Relaxed surfaces of CuSb (P63/mmc)

Miller indices refer to the conventional cell with roughly a = 4.0 Å, c = 5.3 Å. A slab's termination, or an adsorbate's site, needn't be the most stable one. Unless it was free, the lattice is the bulk crystal's, which may come from another functional.

A (0001) slab (6 Cu and 6 Sb atoms), relaxed in r2SCAN with the first 4 atoms held:
12
Lattice="4.1802 0 0 -2.0901 3.6201 0 0 0 28.285" pbc="T T F"
Sb 2.09 1.207 12.233
Cu 0 0 13.506
Sb 0 2.413 14.779
Cu 0 0 16.052
Sb 2.09 1.207 7.246
Cu 0 0 8.384
Sb 0 2.413 9.563
Cu 0 0 10.985
Sb 2.09 1.207 17.307
Cu 0 0 18.679
Cu 0 2.413 19.481
Sb 2.09 1.207 20.374
